Relaxed surfaces of RhMg4LiF12 (P21)

Miller indices refer to the conventional cell with roughly a = 13.9 Å, b = 4.7 Å, c = 6.1 Å, beta = 90.2°. A slab's termination, or an adsorbate's site, needn't be the most stable one. Unless it was free, the lattice is the bulk crystal's, which may come from another functional.

A (310) slab (72 F, 6 Li, 24 Mg and 6 Rh atoms), relaxed in r2SCAN with the first 36 atoms held:
108
Lattice="6.1393 0 0 -0.0553 19.7588 0 0 0 23.626" pbc="T T F"
F 2.312 9.05 10.502
F 5.299 8.982 10.54
F 2.274 15.529 10.463
F 5.287 15.565 10.507
F 2.269 2.373 10.568
F 5.348 2.371 10.591
Li 0.765 8.711 11.544
F 3.772 0.384 11.738
Mg 3.785 8.823 11.716
Mg 2.262 12.144 11.665
F 0.749 17.501 11.721
F 3.646 17.547 11.714
F 0.785 0.345 11.805
Mg 2.257 5.619 11.83
F 0.736 6.88 11.829
F 3.815 6.904 11.828
F 0.656 11.032 11.786
F 3.84 10.984 11.808
Rh 5.305 12.293 11.777
F 0.741 13.551 11.809
F 3.754 13.595 11.846
Rh 0.724 15.575 11.765
Mg 0.722 2.322 11.864
Mg 3.827 2.348 11.852
F 0.747 4.306 11.883
F 3.802 4.331 11.865
Mg 5.362 5.607 11.856
Mg 3.767 15.684 11.916
Mg 2.244 18.925 11.943
Li 5.264 19.095 12.058
F 5.372 15.543 13.025
F 2.282 2.289 13.139
F 2.383 9.028 13.099
F 5.28 9.019 13.144
F 2.188 15.52 13.074
F 5.337 2.271 13.163
F 5.361 18.515 7.131
F 5.116 13.549 7.199
F 2.306 18.438 7.167
F 2.244 5.75 7.316
F 5.326 5.684 7.323
F 2.332 13.098 7.475
F 3.73 16.013 7.998
F 3.849 10.226 8.113
F 0.702 16.196 8.096
F 0.744 10.142 8.2
Mg 3.822 18.885 8.34
F 0.898 0.657 8.438
F 3.722 1.013 8.363
F 0.751 3.436 8.394
F 3.678 3.582 8.448
Mg 0.721 5.485 8.441
Mg 3.782 5.549 8.438
Mg 3.78 12.157 8.393
Mg 2.217 14.864 8.439
Rh 0.745 18.473 8.372
F 0.726 7.665 8.535
F 3.809 7.731 8.479
Mg 2.246 8.85 8.598
Mg 5.366 8.865 8.625
Li 0.909 12.011 8.586
Rh 5.286 14.933 8.591
Mg 2.264 2.276 8.661
Li 5.216 2.554 8.762
F 0.681 13.88 9.2
F 3.81 13.906 9.312
F 5.305 18.477 9.593
F 2.293 18.511 9.666
F 2.366 11.895 9.781
F 5.293 11.938 9.803
F 2.254 5.625 9.85
F 5.333 5.587 9.854
F 2.494 5.884 13.719
F 2.248 12.412 13.724
F 5.265 12.549 13.749
F 5.268 5.623 13.824
F 2.216 18.881 13.871
F 5.289 18.892 13.915
Mg 2.115 7.597 14.46
F 0.665 10.447 14.936
Rh 5.246 9.226 15.035
F 3.828 10.575 14.958
Rh 0.694 12.41 15.044
Li 5.285 15.867 15.046
F 3.732 16.86 15.026
Mg 2.259 2.294 15.056
Mg 5.354 2.351 15.08
Mg 2.232 15.721 15.099
F 0.715 16.833 15.146
Mg 3.96 5.556 15.242
F 3.883 7.861 15.189
F 0.76 14.368 15.192
F 3.625 14.366 15.217
F 0.728 1.089 15.261
F 3.817 1.132 15.329
F 3.76 3.581 15.265
F 0.443 7.857 15.259
Mg 3.705 12.467 15.26
Mg 0.658 18.831 15.288
Mg 3.781 18.849 15.277
F 0.775 3.517 15.474
Li 0.691 5.321 16.078
F 2.285 6.221 16.062
F 5.36 12.385 16.321
F 2.107 12.294 16.361
F 2.225 18.779 16.399
F 5.283 18.778 16.459
F 5.193 5.559 16.632

A (310) slab (72 F, 6 Li, 24 Mg and 6 Rh atoms), relaxed in r2SCAN with the first 66 atoms held:
108
Lattice="6.1393 0 0 -0.0553 19.7588 0 0 0 23.626" pbc="T T F"
F 5.116 13.549 5.949
F 2.306 18.438 5.917
F 5.361 18.515 5.881
F 2.244 5.75 6.066
F 5.326 5.684 6.073
F 2.332 13.098 6.225
F 3.73 16.013 6.748
F 0.702 16.196 6.846
F 3.849 10.226 6.863
F 0.744 10.142 6.95
F 3.722 1.013 7.113
F 0.751 3.436 7.144
Mg 3.78 12.157 7.143
Rh 0.745 18.473 7.122
Mg 3.822 18.885 7.09
F 0.898 0.657 7.188
F 3.678 3.582 7.198
Mg 0.721 5.485 7.191
Mg 3.782 5.549 7.188
F 3.809 7.731 7.229
Mg 2.217 14.864 7.189
F 0.726 7.665 7.285
Mg 2.246 8.85 7.348
Li 0.909 12.011 7.336
Rh 5.286 14.933 7.341
Mg 2.264 2.276 7.411
Mg 5.366 8.865 7.375
Li 5.216 2.554 7.512
F 0.681 13.88 7.95
F 3.81 13.906 8.062
F 5.305 18.477 8.343
F 2.293 18.511 8.416
F 2.366 11.895 8.531
F 2.254 5.625 8.6
F 5.333 5.587 8.604
F 5.293 11.938 8.553
F 2.274 15.529 9.213
F 2.269 2.373 9.318
F 5.348 2.371 9.341
F 2.312 9.05 9.252
F 5.299 8.982 9.29
F 5.287 15.565 9.257
Li 0.765 8.711 10.294
Mg 2.262 12.144 10.415
F 3.772 0.384 10.488
Mg 3.785 8.823 10.466
F 0.656 11.032 10.536
Rh 5.305 12.293 10.527
Rh 0.724 15.575 10.515
F 0.749 17.501 10.471
F 3.646 17.547 10.464
F 0.785 0.345 10.555
Mg 0.722 2.322 10.614
Mg 3.827 2.348 10.602
F 0.747 4.306 10.633
F 3.802 4.331 10.615
Mg 2.257 5.619 10.58
Mg 5.362 5.607 10.606
F 0.736 6.88 10.579
F 3.815 6.904 10.578
F 3.84 10.984 10.558
F 0.741 13.551 10.559
F 3.754 13.595 10.596
Mg 3.767 15.684 10.666
Mg 2.244 18.925 10.693
Li 5.264 19.095 10.808
F 2.317 8.756 11.831
F 2.198 15.507 11.833
F 5.365 15.533 11.797
F 2.273 2.335 11.908
F 5.346 2.335 11.937
F 5.276 9.032 11.875
F 2.513 5.786 12.484
F 2.235 12.404 12.469
F 5.258 12.555 12.497
F 5.288 5.622 12.581
F 2.219 18.855 12.619
F 5.289 18.866 12.661
Mg 2.064 7.463 13.255
F 0.641 10.419 13.641
F 3.807 10.546 13.616
Mg 2.265 2.283 13.821
Mg 5.362 2.328 13.85
Rh 5.222 9.196 13.769
Rh 0.681 12.379 13.79
Li 5.289 15.833 13.813
F 3.734 16.832 13.797
F 3.858 7.826 13.941
Mg 2.233 15.69 13.858
F 0.718 16.809 13.908
F 0.736 1.064 13.981
Mg 3.987 5.527 13.995
Mg 3.691 12.429 14.002
F 0.756 14.338 13.964
F 3.615 14.329 13.989
Mg 0.662 18.809 14.032
Mg 3.783 18.824 14.025
F 3.82 1.108 14.063
F 3.775 3.556 14.063
F 0.422 7.846 14.076
F 0.778 3.474 14.32
F 2.284 6.159 14.834
Li 0.711 5.244 14.98
F 2.095 12.231 15.102
F 5.344 12.323 15.063
F 2.227 18.768 15.148
F 5.288 18.772 15.206
F 5.192 5.546 15.413

A (310) slab (72 F, 6 Li, 24 Mg and 6 Rh atoms), relaxed in r2SCAN with the first 66 atoms held:
108
Lattice="6.1393 0 0 -0.0553 19.7588 0 0 0 23.626" pbc="T T F"
F 5.193 5.559 5.745
F 5.283 18.778 5.917
F 2.107 12.294 6.015
F 2.225 18.779 5.977
F 5.36 12.385 6.055
Li 0.691 5.321 6.298
F 2.285 6.221 6.314
F 0.775 3.517 6.902
F 3.817 1.132 7.047
F 0.728 1.089 7.115
F 3.76 3.581 7.111
Mg 3.96 5.556 7.134
F 0.443 7.857 7.117
Mg 3.705 12.467 7.116
Mg 0.658 18.831 7.088
Mg 3.781 18.849 7.099
F 3.883 7.861 7.187
F 0.76 14.368 7.184
F 3.625 14.366 7.159
F 0.715 16.833 7.23
Mg 2.259 2.294 7.32
Mg 5.354 2.351 7.296
Rh 5.246 9.226 7.341
Rh 0.694 12.41 7.332
Mg 2.232 15.721 7.277
Li 5.285 15.867 7.33
F 0.665 10.447 7.44
F 3.828 10.575 7.418
F 3.732 16.86 7.35
Mg 2.115 7.597 7.916
F 2.216 18.881 8.505
F 5.289 18.892 8.461
F 5.268 5.623 8.552
F 5.265 12.549 8.627
F 2.494 5.884 8.657
F 2.248 12.412 8.652
F 2.282 2.289 9.237
F 5.337 2.271 9.213
F 5.28 9.019 9.232
F 2.383 9.028 9.277
F 2.188 15.52 9.303
F 5.372 15.543 9.351
Li 5.264 19.095 10.318
Mg 2.244 18.925 10.433
Mg 0.722 2.322 10.512
Mg 3.827 2.348 10.524
F 0.747 4.306 10.493
F 3.802 4.331 10.511
Mg 2.257 5.619 10.546
Mg 5.362 5.607 10.52
F 0.736 6.88 10.547
F 3.815 6.904 10.548
F 3.754 13.595 10.53
Mg 3.767 15.684 10.46
F 0.785 0.345 10.571
F 3.772 0.384 10.638
F 0.656 11.032 10.59
F 3.84 10.984 10.568
Rh 5.305 12.293 10.599
F 0.741 13.551 10.567
Rh 0.724 15.575 10.611
Mg 3.785 8.823 10.66
Mg 2.262 12.144 10.712
F 0.749 17.501 10.655
F 3.646 17.547 10.662
Li 0.765 8.711 10.832
F 2.258 2.344 11.782
F 5.348 2.367 11.768
F 5.291 9.05 11.868
F 2.331 9.104 11.927
F 2.264 15.57 11.875
F 5.332 15.874 11.875
F 5.334 5.631 12.521
F 2.254 5.67 12.524
F 2.375 11.963 12.598
F 5.303 11.981 12.574
F 2.293 18.563 12.696
F 5.309 18.567 12.77
F 3.831 14.003 12.989
F 0.683 13.971 13.118
Li 5.217 2.584 13.597
Mg 2.263 2.314 13.695
Rh 5.296 15.04 13.713
Mg 2.252 8.921 13.824
Mg 5.368 8.946 13.779
Li 0.912 12.093 13.79
F 0.899 0.718 13.942
F 0.754 3.484 13.95
F 3.675 3.625 13.887
Mg 0.722 5.531 13.934
Mg 3.784 5.592 13.938
F 0.726 7.735 13.874
F 3.817 7.802 13.948
Mg 2.225 14.954 13.891
F 3.722 1.061 14.015
Mg 3.802 12.255 13.969
Rh 0.746 18.533 13.991
Mg 3.822 18.933 14.027
F 0.751 10.22 14.204
F 0.712 16.283 14.245
F 3.856 10.318 14.286
F 3.738 16.113 14.313
F 2.348 13.219 14.863
F 5.327 5.711 15.053
F 2.246 5.784 15.058
F 5.124 13.609 15.077
F 2.306 18.481 15.197
F 5.363 18.564 15.234

A (310) slab with CO added as an adsorbate (1 C, 72 F, 6 Li, 24 Mg, 1 O and 6 Rh atoms), relaxed in r2SCAN with the first 66 atoms held:
110
Lattice="6.1393 0 0 -0.0553 19.7588 0 0 0 23.626" pbc="T T F"
F 5.116 13.549 5.949
F 2.306 18.438 5.917
F 5.361 18.515 5.881
F 2.244 5.75 6.066
F 5.326 5.684 6.073
F 2.332 13.098 6.225
F 3.73 16.013 6.748
F 0.702 16.196 6.846
F 3.849 10.226 6.863
F 0.744 10.142 6.95
F 3.722 1.013 7.113
F 0.751 3.436 7.144
Mg 3.78 12.157 7.143
Rh 0.745 18.473 7.122
Mg 3.822 18.885 7.09
F 0.898 0.657 7.188
F 3.678 3.582 7.198
Mg 0.721 5.485 7.191
Mg 3.782 5.549 7.188
F 3.809 7.731 7.229
Mg 2.217 14.864 7.189
F 0.726 7.665 7.285
Mg 2.246 8.85 7.348
Li 0.909 12.011 7.336
Rh 5.286 14.933 7.341
Mg 2.264 2.276 7.411
Mg 5.366 8.865 7.375
Li 5.216 2.554 7.512
F 0.681 13.88 7.95
F 3.81 13.906 8.062
F 5.305 18.477 8.343
F 2.293 18.511 8.416
F 2.366 11.895 8.531
F 2.254 5.625 8.6
F 5.333 5.587 8.604
F 5.293 11.938 8.553
F 2.274 15.529 9.213
F 2.269 2.373 9.318
F 5.348 2.371 9.341
F 2.312 9.05 9.252
F 5.299 8.982 9.29
F 5.287 15.565 9.257
Li 0.765 8.711 10.294
Mg 2.262 12.144 10.415
F 3.772 0.384 10.488
Mg 3.785 8.823 10.466
F 0.656 11.032 10.536
Rh 5.305 12.293 10.527
Rh 0.724 15.575 10.515
F 0.749 17.501 10.471
F 3.646 17.547 10.464
F 0.785 0.345 10.555
Mg 0.722 2.322 10.614
Mg 3.827 2.348 10.602
F 0.747 4.306 10.633
F 3.802 4.331 10.615
Mg 2.257 5.619 10.58
Mg 5.362 5.607 10.606
F 0.736 6.88 10.579
F 3.815 6.904 10.578
F 3.84 10.984 10.558
F 0.741 13.551 10.559
F 3.754 13.595 10.596
Mg 3.767 15.684 10.666
Mg 2.244 18.925 10.693
Li 5.264 19.095 10.808
F 2.284 8.774 11.808
F 2.197 15.507 11.835
F 5.364 15.535 11.799
F 2.272 2.338 11.913
F 5.343 2.332 11.937
F 5.218 9.02 11.883
F 2.505 5.772 12.481
F 2.224 12.414 12.477
F 5.254 12.564 12.501
F 5.285 5.586 12.591
F 2.213 18.859 12.62
F 5.284 18.872 12.662
Mg 2.032 7.465 13.194
F 0.608 10.423 13.622
F 3.782 10.559 13.613
Mg 2.253 2.3 13.826
Mg 5.35 2.336 13.849
Rh 0.671 12.381 13.796
Li 5.279 15.857 13.802
F 3.725 16.843 13.797
F 3.821 7.825 13.901
Rh 5.187 9.21 13.861
Mg 2.226 15.7 13.859
F 0.711 16.815 13.908
F 0.728 1.075 13.99
Mg 3.959 5.542 13.989
F 0.385 7.821 14.007
Mg 3.68 12.445 13.99
F 0.758 14.337 13.978
F 3.611 14.342 13.998
Mg 0.655 18.818 14.033
Mg 3.774 18.836 14.025
F 3.808 1.118 14.063
F 3.766 3.567 14.087
F 0.758 3.49 14.317
F 2.248 6.179 14.815
Li 0.663 5.281 14.911
F 2.09 12.223 15.106
F 5.328 12.32 15.067
F 2.22 18.774 15.149
F 5.28 18.777 15.206
F 5.164 5.627 15.41
C 5.152 9.378 15.701
O 5.118 9.469 16.827

A (310) slab with CO added as an adsorbate (1 C, 72 F, 6 Li, 24 Mg, 1 O and 6 Rh atoms), relaxed in r2SCAN with the first 66 atoms held:
110
Lattice="6.1393 0 0 -0.0553 19.7588 0 0 0 23.626" pbc="T T F"
F 5.193 5.559 5.745
F 5.283 18.778 5.917
F 2.107 12.294 6.015
F 2.225 18.779 5.977
F 5.36 12.385 6.055
Li 0.691 5.321 6.298
F 2.285 6.221 6.314
F 0.775 3.517 6.902
F 3.817 1.132 7.047
F 0.728 1.089 7.115
F 3.76 3.581 7.111
Mg 3.96 5.556 7.134
F 0.443 7.857 7.117
Mg 3.705 12.467 7.116
Mg 0.658 18.831 7.088
Mg 3.781 18.849 7.099
F 3.883 7.861 7.187
F 0.76 14.368 7.184
F 3.625 14.366 7.159
F 0.715 16.833 7.23
Mg 2.259 2.294 7.32
Mg 5.354 2.351 7.296
Rh 5.246 9.226 7.341
Rh 0.694 12.41 7.332
Mg 2.232 15.721 7.277
Li 5.285 15.867 7.33
F 0.665 10.447 7.44
F 3.828 10.575 7.418
F 3.732 16.86 7.35
Mg 2.115 7.597 7.916
F 2.216 18.881 8.505
F 5.289 18.892 8.461
F 5.268 5.623 8.552
F 5.265 12.549 8.627
F 2.494 5.884 8.657
F 2.248 12.412 8.652
F 2.282 2.289 9.237
F 5.337 2.271 9.213
F 5.28 9.019 9.232
F 2.383 9.028 9.277
F 2.188 15.52 9.303
F 5.372 15.543 9.351
Li 5.264 19.095 10.318
Mg 2.244 18.925 10.433
Mg 0.722 2.322 10.512
Mg 3.827 2.348 10.524
F 0.747 4.306 10.493
F 3.802 4.331 10.511
Mg 2.257 5.619 10.546
Mg 5.362 5.607 10.52
F 0.736 6.88 10.547
F 3.815 6.904 10.548
F 3.754 13.595 10.53
Mg 3.767 15.684 10.46
F 0.785 0.345 10.571
F 3.772 0.384 10.638
F 0.656 11.032 10.59
F 3.84 10.984 10.568
Rh 5.305 12.293 10.599
F 0.741 13.551 10.567
Rh 0.724 15.575 10.611
Mg 3.785 8.823 10.66
Mg 2.262 12.144 10.712
F 0.749 17.501 10.655
F 3.646 17.547 10.662
Li 0.765 8.711 10.832
F 2.26 2.358 11.778
F 5.349 2.369 11.768
F 2.318 9.12 11.905
F 5.289 9.051 11.855
F 2.279 15.542 11.876
F 5.323 15.758 11.866
F 5.329 5.641 12.518
F 2.251 5.684 12.522
F 5.268 12.027 12.531
F 2.314 12.177 12.641
F 2.296 18.68 12.683
F 5.332 18.638 12.758
F 3.984 14.15 13.199
F 0.662 14.158 13.359
Li 5.233 2.645 13.591
Mg 2.272 2.4 13.687
F 0.697 7.722 13.841
Mg 2.226 8.91 13.798
Mg 5.336 8.95 13.764
F 0.881 0.869 13.936
F 0.756 3.55 13.941
F 3.693 3.678 13.887
Mg 0.712 5.582 13.932
Mg 3.781 5.641 13.938
F 3.798 7.777 13.909
Li 0.604 12.087 13.919
Mg 2.32 15.067 13.86
Rh 5.356 15.347 13.881
F 3.733 1.132 14.001
Mg 3.751 12.235 14.012
Rh 0.764 18.689 13.983
Mg 3.835 19.014 14.004
F 0.726 10.188 14.165
F 3.742 10.266 14.196
F 3.731 16.467 14.181
F 0.805 16.573 14.17
F 5.316 12.601 15.028
F 2.522 13.505 15.007
F 5.321 5.747 15.061
F 2.239 5.818 15.062
F 2.309 18.667 15.205
F 5.38 18.671 15.23
C 5.328 14.823 15.662
O 5.312 14.704 16.784
